Relaxed structures from a DFT study of Sn on B's site at the coherent twin boundary on (111) in BAs (F-43m); a rotation twin

They can include metastable forms, forms that only their symmetry keeps from distorting, and reference structures, such as a clean host or a free molecule. Many lattices were held, and may come from another functional. Learned potentials proposed many of the starting structures, and made any amorphous part.

A periodic cell with the fault and a point defect at one site (144 As, 143 B and 1 Sn atoms, charge +1), relaxed in r2SCAN:
288
Lattice="10.1538 -5.8623 0 0 11.7246 0 0 0 33.2042" pbc="T T T"
As 5.064 -2.924 2.017
As 8.458 -2.93 2.027
As -0.001 0 2.036
As 3.386 0.002 2.027
As 6.768 0 2.033
As 1.694 2.932 2.027
As 5.088 2.938 2.017
As 8.461 2.929 2.027
As -0.001 5.849 2.017
As 3.384 5.863 2.033
As 6.766 5.865 2.027
As 1.691 8.791 2.027
B 6.751 -3.898 2.693
B 1.693 -0.977 2.722
B 5.074 -0.974 2.722
B 8.46 -0.98 2.722
B -0.001 1.956 2.722
B 3.401 1.965 2.693
B 6.771 1.955 2.722
B 1.693 4.883 2.722
B 5.078 4.888 2.722
B 8.46 4.885 2.722
B -0.001 7.797 2.694
B 3.381 7.817 2.722
As 6.735 -3.889 4.749
As 3.417 1.973 4.749
As -0.001 7.778 4.749
As 1.701 -0.982 4.795
As 5.074 -0.972 4.795
As 8.458 -0.981 4.795
As 0 1.964 4.795
As 6.774 1.954 4.795
As 1.695 4.881 4.795
As 5.079 4.89 4.795
As 8.452 4.88 4.795
As 3.378 7.816 4.795
B 8.419 -4.861 5.423
B 1.734 1.002 5.423
B 0 9.722 5.423
B 3.388 -1.956 5.495
B 6.762 -1.947 5.49
B 5.086 0.981 5.49
B 8.459 0.968 5.49
B 0 3.913 5.495
B 3.392 3.915 5.49
B 6.765 3.906 5.495
B 1.694 6.83 5.49
B 5.067 6.843 5.49
As 8.174 -4.719 7.456
As 1.98 1.143 7.456
As 0 9.439 7.456
As 3.383 -1.953 7.569
As 6.732 -1.914 7.572
As 8.445 0.924 7.572
As 5.131 0.989 7.572
As 0 3.906 7.569
As 3.422 3.949 7.572
As 6.771 3.909 7.569
As 1.708 6.787 7.572
As 5.023 6.851 7.572
B 5.067 -2.926 8.276
B 8.414 -2.86 8.275
Sn 0 0 8.295
B 3.471 0.006 8.275
B 6.769 0 8.279
B 5.087 2.937 8.276
B 8.424 2.854 8.275
B 1.741 3.003 8.275
B 0 5.851 8.276
B 3.385 5.862 8.279
B 6.683 5.868 8.275
B 1.73 8.716 8.275
As 5.076 -2.93 10.373
As 8.454 -2.926 10.38
As 3.394 0.004 10.38
As 6.77 0 10.377
As 1.701 2.937 10.38
As 5.08 2.932 10.373
As 8.461 2.922 10.38
As 0.001 5.86 10.373
As 3.385 5.862 10.377
As 6.761 5.866 10.38
As 1.694 8.784 10.38
As 0.001 0 10.739
B 8.415 -4.858 11.148
B 3.386 -1.955 11.07
B 6.764 -1.953 11.079
B 1.74 1.004 11.148
B 5.082 0.981 11.079
B 8.464 0.971 11.079
B 0 3.909 11.07
B 3.391 3.909 11.079
B 6.769 3.908 11.07
B 1.691 6.833 11.079
B 5.073 6.843 11.079
B 0.001 9.716 11.148
As 3.385 -1.954 13.146
As 0.001 3.908 13.146
As 6.77 3.908 13.146
As 8.431 -4.867 13.203
As 6.765 -1.952 13.152
As 1.725 0.995 13.203
As 5.082 0.98 13.152
As 8.463 0.972 13.152
As 3.39 3.91 13.152
As 1.692 6.834 13.152
As 5.073 6.842 13.152
As 0.001 9.734 13.203
B 5.075 -0.974 13.837
B 8.46 -0.981 13.837
B 6.773 1.954 13.837
B 1.694 4.882 13.837
B 5.079 4.888 13.837
B 3.381 7.816 13.837
B 6.747 -3.896 13.868
B 1.699 -0.981 13.85
B 0.001 1.96 13.85
B 3.408 1.967 13.868
B 8.456 4.882 13.85
B 0 7.79 13.868
As 6.759 -3.902 15.929
As 1.696 -0.979 15.92
As 5.076 -0.976 15.911
As 8.462 -0.979 15.911
As 0 1.957 15.92
As 3.396 1.96 15.929
As 6.771 1.955 15.911
As 1.693 4.884 15.911
As 5.079 4.886 15.911
As 8.459 4.883 15.92
As 0 7.804 15.929
As 3.384 7.817 15.911
B 5.07 -2.927 16.608
B 8.459 -2.93 16.604
B 0 0 16.6
B 3.388 0.001 16.604
B 6.769 0 16.597
B 1.695 2.933 16.604
B 5.084 2.935 16.608
B 8.462 2.928 16.604
B 0 5.854 16.608
B 3.385 5.862 16.597
B 6.767 5.864 16.604
B 1.693 8.79 16.604
As 5.073 -2.929 18.675
As 8.461 -2.93 18.673
As 0 0 18.671
As 3.386 0 18.673
As 6.769 0 18.669
As 1.693 2.932 18.673
As 5.081 2.933 18.675
As 8.461 2.93 18.673
As 0 5.858 18.675
As 3.385 5.862 18.669
As 6.768 5.862 18.673
As 1.693 8.793 18.673
B 8.461 -4.885 19.358
B 3.383 -1.953 19.362
B 6.768 -1.953 19.358
B 1.692 0.977 19.358
B 5.078 0.978 19.358
B 8.461 0.976 19.358
B 0 3.906 19.362
B 3.386 3.909 19.358
B 6.77 3.909 19.362
B 1.692 6.838 19.358
B 5.075 6.84 19.358
B 0 9.77 19.358
As 8.461 -4.885 21.428
As 3.384 -1.953 21.43
As 6.769 -1.953 21.428
As 1.692 0.977 21.428
As 5.077 0.977 21.428
As 8.461 0.977 21.428
As 0 3.907 21.43
As 3.385 3.909 21.428
As 6.77 3.909 21.43
As 1.692 6.839 21.428
As 5.076 6.84 21.428
As 0 9.771 21.428
B 6.769 -3.908 22.114
B 1.691 -0.977 22.115
B 5.076 -0.977 22.115
B 8.461 -0.977 22.115
B 0 1.954 22.115
B 3.384 1.954 22.114
B 6.769 1.954 22.115
B 1.692 4.885 22.115
B 5.077 4.886 22.115
B 8.462 4.886 22.115
B 0 7.816 22.114
B 3.384 7.817 22.115
As 6.769 -3.908 24.182
As 1.692 -0.976 24.183
As 5.077 -0.976 24.183
As 8.461 -0.977 24.183
As 0 1.954 24.183
As 3.384 1.955 24.182
As 6.769 1.955 24.183
As 1.692 4.886 24.183
As 5.077 4.886 24.183
As 8.461 4.886 24.183
As 0 7.817 24.182
As 3.384 7.817 24.183
B 5.076 -2.931 24.871
B 8.461 -2.931 24.871
B -0.001 0 24.871
B 3.384 0.001 24.871
B 6.769 0.001 24.871
B 1.692 2.932 24.871
B 5.076 2.932 24.871
B 8.461 2.932 24.871
B -0.001 5.863 24.871
B 3.384 5.863 24.871
B 6.769 5.863 24.871
B 1.692 8.794 24.871
As 5.076 -2.931 26.961
As 8.461 -2.931 26.961
As -0.001 0.001 26.96
As 3.384 0.001 26.961
As 6.768 0.001 26.961
As 1.692 2.932 26.961
As 5.076 2.932 26.961
As 8.461 2.932 26.961
As -0.001 5.863 26.961
As 3.384 5.863 26.961
As 6.769 5.863 26.961
As 1.691 8.794 26.961
B 6.769 -3.908 27.654
B 1.691 -0.976 27.653
B 5.076 -0.976 27.653
B 8.461 -0.976 27.654
B -0.001 1.954 27.653
B 3.384 1.955 27.654
B 6.769 1.955 27.654
B 1.692 4.886 27.654
B 5.076 4.886 27.653
B 8.462 4.886 27.653
B -0.001 7.817 27.654
B 3.384 7.817 27.653
As 6.768 -3.908 29.72
As 1.691 -0.976 29.718
As 5.076 -0.976 29.719
As 8.46 -0.977 29.719
As -0.001 1.954 29.718
As 3.384 1.955 29.72
As 6.769 1.955 29.719
As 1.692 4.886 29.719
As 5.076 4.886 29.719
As 8.462 4.886 29.718
As -0.001 7.817 29.72
As 3.384 7.817 29.719
B 8.461 -4.885 30.407
B 3.382 -1.953 30.403
B 6.768 -1.953 30.407
B 1.691 0.977 30.407
B 5.077 0.978 30.407
B 8.461 0.977 30.407
B -0.001 3.907 30.403
B 3.384 3.909 30.407
B 6.77 3.91 30.403
B 1.692 6.84 30.407
B 5.076 6.84 30.407
B -0.001 9.772 30.407
As 8.461 -4.885 32.476
As 3.381 -1.952 32.469
As 6.767 -1.953 32.476
As 10.153 -1.957 32.47
As 1.691 0.977 32.476
As 5.077 0.978 32.476
As 8.46 0.976 32.476
As 3.385 3.909 32.476
As 6.771 3.91 32.469
As 10.153 3.909 32.476
As 1.691 6.839 32.476
As 5.075 6.84 32.476
B 5.07 -2.927 33.157
B 8.461 -2.93 33.163
B -0.001 0.001 33.168
B 3.384 0 33.163
B 6.768 0.001 33.167
B 1.691 2.932 33.163
B 5.082 2.935 33.157
B 8.46 2.932 33.163
B -0.001 5.856 33.157
B 3.384 5.863 33.167
B 6.768 5.862 33.163
B 1.692 8.794 33.163

A periodic cell with the fault and a point defect at one site (144 As, 143 B and 1 Sn atoms, charge +1), relaxed in r2SCAN:
288
Lattice="10.1538 -5.8623 0 0 11.7246 0 0 0 33.2042" pbc="T T T"
As 5.076 -2.931 2.031
As 8.462 -2.931 2.035
As 0 0 2.036
As 3.385 0 2.036
As 6.769 0.001 2.031
As 1.693 2.931 2.036
As 5.077 2.931 2.035
As 8.463 2.931 2.031
As 0 5.861 2.031
As 3.385 5.861 2.031
As 6.77 5.864 2.031
As 1.693 8.793 2.035
B 6.767 -3.906 2.719
B 1.693 -0.976 2.726
B 5.078 -0.977 2.721
B 8.459 -0.975 2.719
B 0.001 1.954 2.726
B 3.384 1.954 2.726
B 6.772 1.956 2.719
B 1.693 4.886 2.721
B 5.08 4.887 2.719
B 8.461 4.885 2.722
B 0.001 7.813 2.719
B 3.385 7.813 2.719
As 6.764 -3.904 4.786
As 10.152 -3.907 4.797
As 5.079 -0.978 4.79
As 8.456 -0.974 4.786
As 3.387 1.956 4.797
As 6.775 1.958 4.786
As 1.693 4.888 4.79
As 5.083 4.889 4.786
As 8.46 4.884 4.79
As 0.001 7.81 4.786
As 3.385 7.81 4.786
As 1.693 10.745 4.797
B 6.769 -1.953 5.485
B 10.146 -1.946 5.47
B 1.693 0.977 5.496
B 5.089 0.981 5.47
B 8.462 0.977 5.481
B 3.394 3.916 5.47
B 6.77 3.909 5.485
B 10.152 3.897 5.47
B 1.693 6.839 5.485
B 5.077 6.84 5.481
B 8.451 6.843 5.47
B 3.388 9.759 5.47
As 10.138 -1.935 7.53
As 5.101 0.982 7.53
As 3.401 3.927 7.53
As 10.146 3.885 7.53
As 8.437 6.845 7.53
As 3.393 9.748 7.53
As 6.771 -1.954 7.56
As 1.692 0.978 7.578
As 8.462 0.978 7.552
As 6.768 3.908 7.56
As 1.692 6.841 7.559
As 5.077 6.84 7.552
B 8.465 -2.932 8.248
B 3.429 -0.025 8.185
B 5.074 2.93 8.248
B 1.693 2.982 8.185
B 10.11 5.838 8.185
B 1.693 8.797 8.248
B 6.781 -0.001 8.257
B 10.15 0.011 8.257
B 8.455 2.923 8.257
B 3.389 5.873 8.257
B 6.758 5.861 8.257
B 5.084 8.785 8.257
As 3.677 -0.168 10.236
As 1.692 3.269 10.236
As 9.862 5.695 10.236
As 8.463 -2.931 10.347
As 5.075 2.931 10.347
As 1.692 8.796 10.347
As 6.824 -0.007 10.362
As 10.134 0.052 10.362
As 8.428 2.888 10.362
As 3.405 5.914 10.361
As 6.715 5.855 10.362
As 5.111 8.751 10.362
B 6.778 -1.958 11.063
B 10.112 -1.88 11.064
Sn 1.692 0.978 11.072
B 5.162 0.977 11.064
B 8.462 0.978 11.076
B 10.111 3.835 11.064
B 6.761 3.904 11.063
B 3.426 3.983 11.064
B 1.692 6.85 11.063
B 5.077 6.84 11.076
B 8.376 6.84 11.064
B 3.427 9.698 11.064
As 3.395 -1.957 13.145
As 6.775 -1.957 13.137
As 5.085 0.971 13.145
As 8.461 0.978 13.147
As 0.001 3.92 13.145
As 3.383 3.92 13.145
As 6.763 3.906 13.137
As 10.143 3.905 13.145
As 1.692 6.847 13.138
As 5.076 6.84 13.147
As 8.452 6.833 13.145
As 1.692 0.978 13.506
B 6.767 -3.906 13.839
B 5.084 -0.981 13.836
B 8.459 -0.976 13.839
B 6.77 1.956 13.839
B 1.692 4.894 13.836
B 5.078 4.886 13.839
B 8.454 4.882 13.837
B 0 7.815 13.839
B 3.384 7.815 13.84
B 10.104 -3.879 13.908
B 3.433 1.983 13.908
B 1.692 10.692 13.908
As 6.765 -3.906 15.916
As 5.079 -0.978 15.912
As 8.458 -0.975 15.916
As 6.771 1.957 15.916
As 1.692 4.889 15.912
As 5.079 4.887 15.916
As 8.458 4.884 15.912
As -0.001 7.813 15.916
As 3.384 7.813 15.916
As 10.121 -3.889 15.965
As 3.416 1.974 15.966
As 1.691 10.711 15.965
B 8.438 -2.918 16.633
B 3.39 -0.003 16.612
B 6.768 0.003 16.603
B 10.151 -0.001 16.603
B 1.691 2.939 16.613
B 5.098 2.944 16.633
B 8.463 2.931 16.603
B 3.386 5.861 16.603
B 6.769 5.865 16.603
B 10.147 5.859 16.613
B 1.691 8.768 16.633
B 5.074 8.793 16.603
As 5.075 -2.931 18.676
As 8.45 -2.925 18.694
As 3.387 -0.002 18.683
As 6.768 0.001 18.676
As 10.152 -0.001 18.676
As 1.691 2.935 18.683
As 5.086 2.937 18.694
As 8.461 2.932 18.676
As 3.384 5.862 18.676
As 6.769 5.863 18.676
As 10.15 5.861 18.683
As 1.691 8.781 18.694
B 8.457 -4.884 19.368
B 10.15 -1.952 19.368
B 6.761 -1.95 19.373
B 1.691 0.977 19.363
B 5.078 0.978 19.368
B 8.46 0.977 19.363
B 3.386 3.91 19.368
B 6.775 3.912 19.372
B 10.152 3.905 19.368
B 1.691 6.831 19.373
B 5.076 6.839 19.362
B 3.384 9.768 19.368
As 6.765 -1.952 21.439
As 10.152 -1.954 21.437
As 1.691 0.977 21.434
As 5.077 0.977 21.437
As 8.46 0.977 21.434
As 3.384 3.909 21.437
As 6.772 3.91 21.439
As 10.152 3.907 21.437
As 1.691 6.835 21.439
As 5.076 6.839 21.433
As 8.459 6.839 21.437
As 3.384 9.77 21.437
B 6.767 -3.908 22.122
B 10.152 -3.908 22.121
B 5.074 -0.977 22.126
B 8.459 -0.977 22.122
B 3.384 1.954 22.121
B 6.769 1.954 22.122
B 10.152 1.953 22.122
B 1.691 4.883 22.126
B 5.077 4.886 22.122
B 8.462 4.886 22.126
B 3.384 7.815 22.122
B 1.691 10.747 22.121
As 6.768 -3.908 24.19
As 1.691 -0.977 24.189
As 5.075 -0.977 24.192
As 8.46 -0.977 24.19
As -0.001 1.954 24.189
As 3.384 1.954 24.189
As 6.769 1.954 24.19
As 10.153 1.953 24.19
As 1.691 4.884 24.192
As 5.076 4.885 24.19
As 8.461 4.885 24.192
As 3.384 7.816 24.19
B 8.46 -2.932 24.877
B -0.001 0 24.878
B 3.383 0 24.878
B 6.768 0 24.878
B 10.153 -0.001 24.878
B 1.691 2.93 24.878
B 5.076 2.931 24.877
B 8.461 2.931 24.878
B 3.384 5.862 24.878
B 6.768 5.862 24.878
B 1.691 8.793 24.877
B 5.076 8.793 24.878
As 5.076 -2.932 26.969
As 8.461 -2.932 26.968
As 0 -0.001 26.968
As 3.384 0 26.968
As 6.768 -0.001 26.968
As 1.692 2.93 26.968
As 5.076 2.93 26.968
As 8.461 2.93 26.969
As -0.001 5.862 26.969
As 3.384 5.861 26.968
As 6.769 5.862 26.969
As 1.692 8.793 26.968
B 6.769 -3.909 27.661
B 1.692 -0.978 27.66
B 5.076 -0.977 27.661
B 8.461 -0.978 27.66
B 0 1.954 27.66
B 3.384 1.954 27.66
B 6.769 1.954 27.66
B 1.692 4.885 27.661
B 5.076 4.885 27.66
B 8.461 4.885 27.661
B 0 7.816 27.661
B 3.384 7.816 27.66
As 6.769 -3.909 29.726
As 1.692 -0.977 29.726
As 5.076 -0.978 29.726
As 8.461 -0.978 29.726
As 0 1.953 29.726
As 3.384 1.953 29.726
As 6.768 1.954 29.726
As 1.692 4.885 29.726
As 5.076 4.884 29.726
As 8.461 4.885 29.726
As 0 7.816 29.726
As 3.384 7.816 29.726
B 8.462 -4.886 30.413
B 3.384 -1.954 30.413
B 6.769 -1.955 30.413
B 1.692 0.977 30.413
B 5.076 0.977 30.413
B 8.461 0.977 30.412
B 0 3.907 30.413
B 3.384 3.907 30.413
B 6.769 3.908 30.413
B 1.692 6.839 30.413
B 5.077 6.839 30.412
B 0 9.77 30.413
As 8.462 -4.885 32.481
As 3.384 -1.954 32.481
As 6.769 -1.955 32.482
As 1.692 0.977 32.483
As 5.076 0.977 32.481
As 8.461 0.977 32.48
As 0 3.907 32.481
As 3.384 3.907 32.481
As 6.769 3.908 32.482
As 1.692 6.839 32.482
As 5.077 6.839 32.48
As 0 9.771 32.481
B 5.076 -2.931 33.168
B 8.462 -2.932 33.17
B 0 0 33.171
B 3.384 0 33.171
B 6.769 0 33.168
B 1.692 2.931 33.171
B 5.076 2.931 33.17
B 8.462 2.931 33.168
B 0 5.861 33.168
B 3.385 5.861 33.168
B 6.77 5.863 33.168
B 1.692 8.794 33.17

A periodic cell with the fault and a point defect at one site (144 As, 143 B and 1 Sn atoms, charge +1), relaxed in r2SCAN:
288
Lattice="10.1538 -5.8623 0 0 11.7246 0 0 0 33.2042" pbc="T T T"
As 8.427 -2.912 1.983
As 3.393 -0.005 2.031
As 6.767 0.005 2.032
As 10.15 -0.004 2.032
As 1.692 2.942 2.031
As 8.466 2.93 2.032
As 5.11 2.951 1.983
As 3.387 5.858 2.032
As 6.77 5.867 2.032
As 10.144 5.857 2.031
As 1.692 8.754 1.983
As 5.071 8.793 2.032
B 10.109 -3.882 2.656
B 5.081 -0.979 2.731
B 8.454 -0.971 2.727
B 10.152 1.945 2.727
B 3.429 1.98 2.656
B 6.778 1.957 2.727
B 1.692 4.89 2.731
B 5.084 4.891 2.727
B 8.457 4.883 2.731
B 3.386 7.807 2.727
B 6.76 7.82 2.727
B 1.692 10.696 2.656
As 9.864 -3.741 4.689
As 3.673 2.122 4.689
As 1.692 10.414 4.689
As 5.077 -0.977 4.806
As 8.425 -0.937 4.811
As 10.137 1.904 4.811
As 6.821 1.966 4.811
As 1.692 4.886 4.806
As 5.112 4.925 4.811
As 8.46 4.886 4.806
As 3.4 7.766 4.811
As 6.716 7.828 4.811
B 6.761 -1.949 5.515
B 10.11 -1.881 5.513
Sn 1.692 0.978 5.508
B 5.161 0.979 5.513
B 8.461 0.978 5.515
B 10.112 3.834 5.512
B 6.777 3.913 5.515
B 3.428 3.981 5.513
B 1.692 6.831 5.515
B 5.076 6.84 5.515
B 8.376 6.842 5.513
B 3.425 9.697 5.513
As 8.454 -4.877 7.596
As 6.763 -1.95 7.59
As 10.143 -1.951 7.596
As 5.083 0.985 7.596
As 8.461 0.978 7.589
As 3.394 3.911 7.596
As 6.774 3.912 7.59
As 1.692 6.834 7.59
As 5.076 6.84 7.589
As 0.002 9.762 7.596
As 3.381 9.761 7.596
As 1.692 0.978 7.937
B 8.454 -2.926 8.291
B 6.771 0.002 8.288
B 10.151 0.002 8.288
B 5.083 2.936 8.292
B 8.461 2.93 8.288
B 3.386 5.864 8.288
B 6.767 5.864 8.288
B 1.692 8.786 8.292
B 5.076 8.792 8.288
B 3.428 -0.025 8.357
B 1.692 2.983 8.357
B 10.109 5.838 8.357
As 5.079 -2.934 10.386
As 8.462 -2.93 10.389
As 3.413 -0.016 10.438
As 6.773 0 10.386
As 10.152 0.005 10.386
As 5.076 2.932 10.389
As 8.458 2.929 10.386
As 1.692 2.966 10.438
As 10.125 5.847 10.438
As 3.386 5.868 10.386
As 6.765 5.863 10.386
As 1.692 8.795 10.389
B 6.769 -1.954 11.08
B 10.143 -1.941 11.099
B 1.692 0.978 11.09
B 5.092 0.981 11.099
B 8.461 0.978 11.08
B 3.395 3.921 11.099
B 6.768 3.909 11.08
B 10.148 3.894 11.099
B 1.692 6.841 11.08
B 5.076 6.84 11.08
B 8.445 6.844 11.099
B 3.389 9.756 11.099
As 8.454 -4.882 13.161
As 6.769 -1.953 13.151
As 10.148 -1.948 13.161
As 1.692 0.978 13.158
As 5.084 0.981 13.161
As 8.462 0.978 13.151
As 3.391 3.914 13.161
As 6.77 3.909 13.151
As 10.153 3.901 13.161
As 1.692 6.839 13.151
As 5.077 6.84 13.151
As 3.386 9.763 13.161
B 6.765 -3.905 13.843
B 10.151 -3.906 13.84
B 5.078 -0.977 13.84
B 8.457 -0.974 13.843
B 3.388 1.956 13.84
B 6.773 1.957 13.843
B 1.692 4.887 13.84
B 5.081 4.888 13.843
B 8.46 4.885 13.84
B 0 7.812 13.843
B 3.385 7.812 13.843
B 1.692 10.745 13.84
As 6.767 -3.906 15.911
As 1.693 -0.977 15.91
As 5.078 -0.977 15.91
As 8.46 -0.975 15.911
As 0 1.955 15.91
As 3.385 1.955 15.91
As 6.772 1.956 15.911
As 1.693 4.886 15.91
As 5.079 4.887 15.912
As 8.461 4.885 15.91
As 0 7.814 15.912
As 3.385 7.814 15.911
B 5.076 -2.931 16.598
B 8.461 -2.93 16.596
B 0 0 16.595
B 3.385 0 16.595
B 6.769 0.001 16.598
B 1.692 2.932 16.596
B 5.078 2.932 16.596
B 8.463 2.931 16.598
B 0 5.862 16.598
B 3.385 5.862 16.598
B 6.77 5.864 16.598
B 1.692 8.792 16.596
As 5.077 -2.931 18.666
As 8.462 -2.931 18.665
As 0 0 18.665
As 3.385 0 18.665
As 6.769 0 18.666
As 1.693 2.931 18.665
As 5.077 2.931 18.665
As 8.462 2.931 18.666
As 0 5.862 18.666
As 3.385 5.862 18.666
As 6.77 5.862 18.666
As 1.693 8.793 18.665
B 8.462 -4.886 19.352
B 3.385 -1.954 19.352
B 6.77 -1.954 19.352
B 1.693 0.977 19.351
B 5.077 0.977 19.352
B 8.462 0.977 19.352
B 0 3.908 19.352
B 3.385 3.908 19.352
B 6.769 3.908 19.352
B 1.693 6.839 19.352
B 5.077 6.839 19.353
B 0 9.77 19.352
As 8.462 -4.886 21.421
As 3.385 -1.955 21.421
As 6.77 -1.955 21.421
As 1.693 0.976 21.42
As 5.077 0.976 21.421
As 8.462 0.976 21.421
As 0.001 3.907 21.421
As 3.385 3.907 21.421
As 6.769 3.907 21.421
As 1.693 6.839 21.421
As 5.077 6.838 21.421
As 0.001 9.77 21.421
B 6.77 -3.909 22.107
B 1.693 -0.978 22.107
B 5.077 -0.978 22.107
B 8.462 -0.978 22.107
B 0 1.953 22.107
B 3.385 1.953 22.107
B 6.769 1.953 22.107
B 1.693 4.884 22.107
B 5.077 4.884 22.108
B 8.462 4.884 22.107
B 0 7.816 22.107
B 3.385 7.816 22.107
As 6.77 -3.91 24.175
As 1.693 -0.978 24.174
As 5.077 -0.978 24.175
As 8.462 -0.979 24.175
As 0 1.953 24.174
As 3.385 1.953 24.174
As 6.769 1.953 24.175
As 1.693 4.884 24.175
As 5.077 4.884 24.175
As 8.462 4.884 24.175
As 0.001 7.815 24.175
As 3.385 7.815 24.175
B 8.462 -2.933 24.864
B 0.001 -0.001 24.863
B 3.384 -0.001 24.863
B 6.77 -0.001 24.863
B 1.693 2.929 24.863
B 5.077 2.93 24.864
B 8.462 2.93 24.863
B 0 5.861 24.863
B 3.385 5.861 24.863
B 6.769 5.861 24.863
B 1.693 8.792 24.864
B 5.077 8.792 24.863
As 8.462 -2.933 26.955
As 0.001 -0.001 26.952
As 3.384 -0.001 26.952
As 6.769 -0.002 26.953
As 1.692 2.929 26.952
As 5.077 2.929 26.955
As 8.462 2.929 26.953
As 0 5.861 26.953
As 3.385 5.861 26.953
As 6.769 5.861 26.953
As 1.692 8.792 26.955
As 5.077 8.792 26.953
B 1.693 -0.978 27.647
B 5.076 -0.978 27.643
B 8.462 -0.978 27.647
B 0.001 1.952 27.648
B 3.384 1.952 27.648
B 6.77 1.952 27.647
B 1.693 4.882 27.643
B 5.077 4.884 27.647
B 8.463 4.885 27.643
B 0 7.815 27.647
B 3.385 7.815 27.647
B 6.769 7.815 27.647
As 5.074 -0.977 29.706
As 8.46 -0.978 29.713
As 0 1.952 29.714
As 3.384 1.952 29.714
As 6.77 1.953 29.713
As 1.692 4.881 29.706
As 5.078 4.884 29.713
As 8.464 4.885 29.706
As 0 7.814 29.713
As 3.384 7.814 29.713
As 6.768 7.816 29.713
As 1.692 10.746 29.714
B 3.385 -1.955 30.399
B 6.763 -1.952 30.393
B 1.692 0.976 30.405
B 5.077 0.975 30.399
B 8.462 0.976 30.403
B 0 3.907 30.399
B 3.384 3.907 30.399
B 6.775 3.911 30.393
B 1.692 6.831 30.393
B 5.077 6.838 30.403
B 8.461 6.837 30.399
B -0.001 9.77 30.399
As 8.459 -4.884 32.468
As 10.15 -1.954 32.468
As 6.757 -1.948 32.457
As 1.692 0.976 32.476
As 5.079 0.978 32.468
As 8.461 0.976 32.473
As 3.387 3.908 32.468
As 6.781 3.914 32.457
As 1.692 6.825 32.457
As 5.076 6.839 32.473
As 0 9.767 32.468
As 3.384 9.767 32.468
B 8.443 -2.921 33.133
B 5.095 2.941 33.133
B 1.692 8.772 33.133
B 3.386 -0.001 33.162
B 6.767 0.001 33.162
B 10.153 -0.003 33.162
B 1.692 2.932 33.162
B 8.464 2.931 33.162
B 3.385 5.859 33.162
B 6.771 5.864 33.162
B 10.152 5.861 33.162
B 5.074 8.793 33.162
